Relaxed surfaces of Ti6O2N (P-31m)

Miller indices refer to the conventional cell with roughly a = 5.2 Å, c = 4.8 Å. A slab's termination, or an adsorbate's site, needn't be the most stable one. Unless it was free, the lattice is the bulk crystal's, which may come from another functional.

A (2-1-11) slab (10 N, 20 O and 60 Ti atoms), relaxed in r2SCAN:
90
Lattice="7.0078 0 0 -2.7106 13.7509 0 0 0 26.0076" pbc="T T F"
N -1.204 12.489 8.119
O 2.434 13.368 8.227
O 0 1.988 8.256
O 3.778 6.471 8.326
O -1.31 8.717 8.305
Ti -2.595 13.71 8.34
Ti 3.968 4.428 8.425
Ti 0.74 8.936 8.423
Ti 2.059 2.194 8.456
Ti -1.178 6.689 8.466
Ti 2.623 11.288 8.455
Ti 4.948 1.746 8.735
Ti -0.256 3.964 8.744
Ti 1.76 6.337 8.748
Ti -1.538 10.7 8.68
Ti 0.468 13.21 8.668
Ti 3.59 8.526 8.757
N 3.517 2.872 9.619
N 2.191 9.719 9.597
Ti 0.766 10.888 10.549
Ti 2.614 13.25 10.536
Ti 0.164 1.78 10.558
Ti 2.095 4.043 10.593
Ti 3.966 6.358 10.599
Ti -1.17 8.601 10.583
O -1.325 10.737 10.704
O 0.502 12.981 10.697
O 0.005 3.872 10.782
O 1.868 6.114 10.782
Ti 3.049 1.336 10.908
Ti 4.916 3.644 10.928
Ti 1.694 8.213 10.932
Ti 3.589 10.483 10.918
Ti -1.599 12.833 10.905
Ti -0.216 5.947 10.966
N 6.743 0.216 11.843
N 5.39 7.093 11.906
Ti 5.333 1.371 12.805
Ti 3.982 8.256 12.828
Ti -1.157 10.562 12.802
Ti 0.72 12.839 12.8
Ti 0.204 3.671 12.864
Ti 2.093 5.967 12.865
O 3.241 1.181 12.994
O 5.122 3.466 13.014
O 1.887 8.053 13.012
O 3.765 10.345 12.996
Ti 1.152 0.976 13.143
Ti 3.56 12.431 13.143
Ti 3.03 3.276 13.203
Ti 4.932 5.559 13.208
Ti -0.199 7.836 13.206
Ti 1.67 10.142 13.179
N 0.263 11.305 14.101
N 1.62 4.431 14.165
Ti -1.139 12.451 15.042
Ti 3.447 1.003 15.079
Ti 5.314 3.311 15.1
Ti 0.244 5.565 15.103
Ti 2.063 7.915 15.09
Ti 3.958 10.185 15.075
O 1.35 0.775 15.226
O 3.785 12.284 15.225
O 5.15 5.417 15.311
O -0.03 7.661 15.304
Ti 6.268 0.604 15.414
Ti 1.191 2.867 15.45
Ti -0.185 9.797 15.425
Ti 1.686 12.04 15.409
Ti 3.038 5.148 15.471
Ti 4.886 7.51 15.459
N 4.846 1.775 16.388
N 3.461 8.679 16.41
Ti 1.611 0.683 17.263
Ti 3.415 2.901 17.273
Ti 5.184 5.188 17.34
Ti 0.183 7.698 17.327
Ti 2.063 9.871 17.25
Ti 3.893 12.061 17.26
Ti -0.178 11.709 17.541
Ti 4.396 0.219 17.583
Ti 6.304 2.453 17.552
Ti 3.03 7.11 17.552
Ti 4.913 9.462 17.584
Ti 1.239 4.688 17.667
O -0.046 9.681 17.702
O 1.875 11.927 17.681
O 1.356 2.659 17.752
O 3.219 5.03 17.781
N -0.152 5.909 17.889

A (10-10) slab (3 N, 6 O and 18 Ti atoms), relaxed in r2SCAN:
27
Lattice="4.7646 0 0 0 5.1388 0 0 0 26.5676" pbc="T T F"
O 0 0 7.378
Ti 3.628 1.556 7.486
Ti 1.137 3.583 7.486
N 2.382 2.569 8.704
Ti 1.186 0.886 8.841
Ti 3.578 4.252 8.841
O 0 0 10.35
Ti 3.526 1.709 10.296
Ti 1.239 3.43 10.296
Ti 1.232 0.857 11.819
O 0 2.569 11.784
Ti 3.533 4.282 11.819
N 2.382 0 13.284
Ti 3.547 1.717 13.284
Ti 1.218 3.422 13.284
Ti 1.232 0.857 14.748
Ti 3.533 4.282 14.748
O 0 2.569 14.784
O 0 0 16.218
Ti 3.526 1.709 16.272
Ti 1.239 3.43 16.272
Ti 1.186 0.886 17.727
Ti 3.578 4.252 17.727
N 2.382 2.569 17.863
Ti 3.628 1.556 19.082
Ti 1.137 3.583 19.082
O 0 0 19.19

A (10-11) slab (4 N, 8 O and 24 Ti atoms), relaxed in r2SCAN with the first 14 atoms held:
36
Lattice="5.1388 0 0 2.5694 6.5197 0 0 0 27.1197" pbc="T T F"
Ti 4.271 1.336 11.679
O 2.569 5.951 11.93
Ti 3.42 4.04 12.188
N 2.569 2.185 12.472
Ti 1.718 0.33 12.757
O 5.139 4.939 13.014
Ti 6.006 3.034 13.265
Ti 6.857 5.824 13.855
Ti 3.42 2.028 14.342
Ti 4.271 4.818 14.932
O 5.139 2.914 15.183
Ti 0.851 1.002 15.44
N 2.569 5.667 15.725
Ti 1.718 3.812 16.009
Ti 4.241 5.415 7.502
Ti 0.987 1.519 8.031
O 2.606 2.457 8.623
Ti 1.753 4.313 8.556
Ti 3.366 0.549 8.976
N 5.175 5.229 9.21
Ti 4.295 3.362 9.452
O 5.107 1.433 9.748
Ti 3.443 6.054 10.031
Ti 1.712 2.295 10.617
Ti 5.988 5.059 11.101
O 2.55 1.895 16.273
Ti 3.446 0.005 16.487
Ti 4.257 2.786 17.052
Ti 3.402 5.556 17.626
Ti 1.718 1.766 18.194
O 5.124 6.382 18.465
Ti 5.914 4.456 18.598
Ti 4.295 0.701 19.067
N 5.155 2.547 19.07
Ti 3.439 3.514 19.513
O 2.392 5.238 19.502

A (11-21) slab (5 N, 10 O and 30 Ti atoms), relaxed in r2SCAN:
45
Lattice="7.0078 0 0 1.3553 6.8755 0 0 0 26.0076" pbc="T T F"
O 3.292 6.598 7.58
Ti 3.356 0.789 8.277
N 3.493 2.837 8.254
Ti 6.591 5.36 8.438
Ti 1.497 3.056 8.459
Ti 3.683 4.902 8.624
Ti 0.462 0.3 8.685
Ti 5.498 2.715 8.699
O 7.002 3.809 9.64
O 5.094 6.128 9.594
Ti 3.354 2.754 10.507
Ti 1.479 5.056 10.543
Ti 5.237 0.431 10.555
N 0.254 0.233 10.729
Ti 7.435 2.267 10.932
Ti 3.66 6.872 10.933
Ti 5.554 4.578 10.953
O 3.77 1.189 11.865
O 1.896 3.466 11.883
Ti 0.106 0.092 12.79
Ti 5.219 2.388 12.806
Ti 3.348 4.669 12.807
N 5.388 4.43 13.004
Ti 2.307 1.892 13.217
Ti 7.428 4.191 13.201
Ti 5.557 6.471 13.202
O 5.65 0.795 14.143
O 1.872 5.393 14.125
Ti 7.116 1.987 15.074
Ti 5.222 4.281 15.054
Ti 3.341 6.592 15.075
N 2.159 1.751 15.279
Ti 4.184 1.553 15.453
Ti 2.29 3.803 15.465
Ti 7.422 6.105 15.501
O 5.682 2.732 16.414
O 3.774 5.05 16.368
Ti 1.951 1.684 17.323
Ti 5.278 6.144 17.309
Ti 7.093 3.958 17.384
Ti 2.271 5.803 17.548
Ti 4.185 3.5 17.569
Ti 6.064 1.195 17.73
N 7.283 6.023 17.754
O 0.476 2.261 18.428

A (2-1-11) slab (5 N, 10 O and 30 Ti atoms), relaxed in r2SCAN with the first 18 atoms held:
45
Lattice="7.0078 0 0 1.3553 6.8755 0 0 0 25.0609" pbc="T T F"
N 8.099 6.658 10.926
Ti 3.433 0.915 11.887
Ti 1.561 3.192 11.887
Ti 6.685 5.496 11.873
O 6.479 3.406 12.057
O 4.595 5.698 12.057
Ti 6.285 1.314 12.227
Ti 4.389 3.608 12.241
Ti 2.505 5.912 12.227
N 2.975 2.446 13.188
Ti 1.561 1.284 14.135
Ti 6.673 3.578 14.149
Ti 4.801 5.855 14.149
O 6.479 1.486 14.319
O 2.711 6.069 14.319
Ti 4.389 1.7 14.488
Ti 2.517 3.977 14.488
Ti 7.628 6.271 14.503
O 5.145 0.395 7.366
O 1.383 4.972 7.366
Ti 0.184 0.151 7.491
Ti 5.364 2.447 7.489
Ti 3.438 4.789 7.489
Ti 3.127 0.522 7.771
Ti 1.117 2.967 7.771
Ti 6.313 5.19 7.818
N 4.885 4.016 8.65
Ti 5.319 0.51 9.625
Ti 3.458 2.843 9.601
Ti 1.529 5.12 9.625
O 3.222 0.761 9.8
O 1.369 3.014 9.8
Ti 1.133 0.932 9.976
Ti 6.283 3.248 9.973
Ti 4.402 5.536 9.973
N 6.191 5.09 15.454
Ti 4.79 3.938 16.348
Ti 6.547 1.686 16.366
Ti 2.92 6.098 16.366
Ti 7.643 4.381 16.623
Ti 5.777 6.651 16.623
Ti 2.607 2.144 16.704
O 4.589 1.843 16.827
O 2.696 4.146 16.827
N 1.19 0.978 16.978

A (0001) slab (3 N, 6 O and 18 Ti atoms), relaxed in r2SCAN:
27
Lattice="5.1388 0 0 -2.5694 4.4503 0 0 0 28.9938" pbc="T T F"
O 2.569 1.483 7.601
Ti 1.707 0.07 8.592
Ti 4.224 1.443 8.592
Ti 1.777 2.937 8.592
N 0 0 9.758
Ti 3.438 0.002 10.891
Ti 0.852 1.472 10.891
Ti 3.418 2.976 10.891
O 2.569 1.483 12.108
O 0 2.967 12.115
Ti 1.701 0 13.337
Ti -0.85 1.473 13.337
Ti 1.719 2.977 13.337
N 0 0 14.497
Ti 3.438 0 15.657
Ti 0.851 1.473 15.657
Ti -1.719 2.977 15.657
O 2.569 1.483 16.879
O 0 2.967 16.886
Ti -0.849 1.474 18.102
Ti 1.717 2.978 18.102
Ti -0.868 4.448 18.102
N 0 0 19.236
Ti 0.793 1.514 20.402
Ti -1.655 3.007 20.402
Ti 0.862 4.38 20.402
O 0 2.967 21.393

A (11-22) slab (6 N, 12 O and 36 Ti atoms), relaxed in r2SCAN:
54
Lattice="7.0078 0 0 0 8.9007 0 0 0 23.981" pbc="T T F"
N 1.734 0 7.448
Ti 0.181 1.413 7.506
Ti 0.302 4.45 7.507
Ti 0.181 7.487 7.506
O 5.188 1.471 7.679
O 5.188 7.43 7.679
Ti 3.128 1.421 7.932
Ti 3.128 7.48 7.932
Ti 2.888 4.45 8.005
Ti 5.31 2.994 9.041
Ti 5.31 5.907 9.041
Ti 5.278 0 9.124
O 3.23 2.951 9.337
O 3.23 5.949 9.337
N 6.729 4.45 9.405
Ti 1.123 2.954 9.641
Ti 1.123 5.946 9.641
Ti 1.163 0 9.65
Ti 3.459 1.49 10.829
Ti 3.417 4.45 10.84
Ti 3.459 7.411 10.829
N 4.863 0 11.129
O 1.373 1.476 11.108
O 1.373 7.425 11.108
Ti 6.284 1.471 11.399
Ti 6.28 4.45 11.377
Ti 6.284 7.43 11.399
Ti 1.555 0 12.604
Ti 1.55 2.98 12.582
Ti 1.55 5.921 12.582
O 6.462 2.974 12.873
N 2.972 4.45 12.852
O 6.462 5.926 12.873
Ti 4.417 0 13.141
Ti 4.375 2.961 13.152
Ti 4.375 5.94 13.152
Ti 6.711 1.496 14.34
Ti 6.671 4.45 14.331
Ti 6.711 7.405 14.34
N 1.105 0 14.576
O 4.604 1.499 14.644
O 4.604 7.402 14.644
Ti 2.524 1.456 14.94
Ti 2.557 4.45 14.857
Ti 2.524 7.444 14.94
Ti 4.946 0 15.976
Ti 4.707 3.029 16.049
Ti 4.707 5.871 16.049
O 2.646 2.98 16.302
O 2.646 5.921 16.302
Ti 0.524 0 16.474
Ti 0.646 3.037 16.475
N 6.1 4.45 16.533
Ti 0.646 5.864 16.475

A (20-23) slab (8 N, 16 O and 48 Ti atoms), relaxed in r2SCAN:
72
Lattice="5.1388 0 0 2.5694 16.4029 0 0 0 25.6397" pbc="T T F"
Ti 1.613 0.816 7.618
Ti 1.623 8.353 7.984
N 5.038 1.544 8.255
O 2.564 14.211 8.282
Ti 6.946 15.96 8.277
O 5.216 5.186 8.539
Ti 0.814 3.313 8.605
Ti 4.365 6.947 8.736
Ti 6.152 10.767 8.978
Ti 4.228 14.758 9.096
Ti 3.357 2.077 9.267
O 2.561 3.985 9.333
Ti 1.762 5.889 9.504
N 2.629 7.78 9.561
Ti 3.408 9.624 9.692
O 2.651 11.565 9.745
Ti 6.886 13.461 9.893
Ti 0.824 0.865 10.167
Ti 4.275 4.627 10.358
Ti 6.032 8.433 10.562
O 5.134 10.353 10.653
Ti 4.313 12.292 10.754
N 5.172 14.159 10.837
Ti 5.98 16.029 10.963
O 2.554 1.559 11.12
Ti 1.668 3.462 11.261
Ti 3.42 7.253 11.391
Ti 1.738 11.039 11.649
Ti 3.444 14.831 11.8
O 5.12 0.344 11.982
Ti 4.266 2.279 12.107
N 5.122 4.16 12.182
Ti 5.983 6.03 12.248
O 5.139 7.947 12.394
Ti 4.288 9.865 12.516
Ti 5.996 13.646 12.654
Ti 1.712 1.048 12.986
Ti 3.421 4.829 13.124
O 2.569 6.747 13.246
Ti 1.725 8.664 13.392
N 2.586 10.535 13.458
Ti 3.442 12.416 13.533
O 2.588 14.35 13.657
Ti 6.833 16.266 13.84
Ti 0.831 3.655 13.991
Ti 4.288 7.441 14.248
Ti 6.04 11.233 14.379
O 5.154 13.135 14.52
Ti 4.297 15.068 14.677
N 2.537 0.536 14.803
Ti 3.395 2.403 14.886
O 2.575 4.342 14.987
Ti 1.677 6.261 15.077
Ti 3.434 10.067 15.282
Ti 6.884 13.829 15.472
Ti 0.822 1.233 15.747
O 5.057 3.129 15.895
Ti 4.3 5.071 15.947
N 5.079 6.914 16.079
Ti 5.946 8.806 16.136
O 5.147 10.709 16.306
Ti 4.351 12.617 16.373
Ti 6.049 16.339 16.544
Ti 1.556 3.927 16.662
Ti 3.343 7.747 16.903
Ti 6.894 11.382 17.034
O 2.492 9.508 17.101
O 5.144 0.483 17.358
N 2.67 13.15 17.385
Ti 3.332 15.137 17.363
Ti 6.085 6.341 17.656
Ti 6.095 13.878 18.022
